Relaxed surfaces of SbY6S6 (R-3)

Miller indices refer to the conventional cell with roughly a = 10.5 Å, c = 9.7 Å. A slab's termination, or an adsorbate's site, needn't be the most stable one. Unless it was free, the lattice is the bulk crystal's, which may come from another functional.

A (12-32) slab (24 S, 4 Sb and 24 Y atoms), relaxed in r2SCAN:
52
Lattice="8.9299 0 0 1.7543 12.4781 0 0 0 23.987" pbc="T T F"
Sb 4.441 4.442 7.241
S 8.056 2.597 7.595
S 2.636 0.953 7.739
S 8.173 11.622 7.725
S 9.794 6.249 7.757
S 6.269 7.882 7.83
Y 8.822 8.932 7.794
S 2.527 9.777 7.751
Y 5.385 1.672 7.911
Y 3.58 7.235 7.905
Y 1.676 3.524 7.98
Y 7.203 5.284 8.033
Y 1.822 12.476 7.983
Y 2.693 0.828 10.464
S 5.35 1.796 10.558
S 1.849 3.528 10.599
Y 4.516 4.445 10.562
Y 0.894 6.095 10.645
S 3.54 7.089 10.563
Sb 8.925 8.897 10.617
Y 2.804 9.814 10.603
S 5.381 10.681 10.595
Y 7.982 11.687 10.578
S 1.785 12.441 10.606
S 7.138 5.33 10.668
Y 6.128 7.984 10.656
Y 5.512 1.792 13.331
Y 1.816 3.681 13.342
S 4.502 4.446 13.319
Sb 2.715 0.879 13.37
S 8.101 2.687 13.424
Y 7.125 5.331 13.425
S 9.792 6.248 13.388
S 6.291 7.98 13.429
S 2.68 9.813 13.381
Y 5.413 10.567 13.409
S 8.014 11.573 13.392
Y 10.591 12.44 13.384
Y 8.948 8.948 13.523
Y 4.438 4.492 15.954
Y 1.034 6.252 16.007
Y 2.643 9.778 16.004
Y 8.061 2.541 16.082
Y 6.256 8.104 16.076
S 0.184 -0.001 16.236
Y 2.819 0.845 16.193
S 5.372 1.894 16.157
S 1.847 3.527 16.23
S 9.005 8.823 16.248
S 5.222 10.632 16.262
S 3.585 7.179 16.392
Sb 7.2 5.334 16.746

A (02-21) slab (18 S, 3 Sb and 18 Y atoms), relaxed in r2SCAN:
39
Lattice="8.9299 0 0 -2.7107 8.5086 0 0 0 27.1426" pbc="T T F"
S 3.803 0.433 7.723
S -0.122 1.932 8.267
Y 6.164 1.302 8.368
Y 2.603 2.573 8.671
S 5.34 3.703 8.756
Sb 1.803 5.367 8.962
Y -0.982 4.364 9.351
Y 4.53 5.979 10.011
S -1.827 6.901 10.04
Y 0.816 7.827 10.266
S 6.25 0.036 10.665
Y -0.02 0.921 10.82
S 2.632 1.792 11.197
S -0.853 3.441 11.808
Y 1.806 4.334 12.078
S 4.431 5.136 12.492
Y -1.782 5.863 12.705
S 0.846 6.836 12.889
Y 3.42 7.638 13.331
Sb 0 0 13.571
Y 2.799 0.871 13.811
S 5.373 1.672 14.254
Y 8.002 2.646 14.437
S 1.788 3.372 14.651
Y 4.413 4.175 15.064
S 7.072 5.067 15.335
S 3.588 6.717 15.945
Y 6.239 7.588 16.322
S -0.03 8.473 16.477
Y 5.403 0.681 16.876
S 8.046 1.607 17.103
Y 1.69 2.53 17.132
Y 7.201 4.145 17.791
Sb 4.416 3.141 18.181
S 0.88 4.806 18.387
Y 3.616 5.936 18.472
Y 0.056 7.207 18.774
S 6.341 6.577 18.875
S 2.417 8.075 19.42
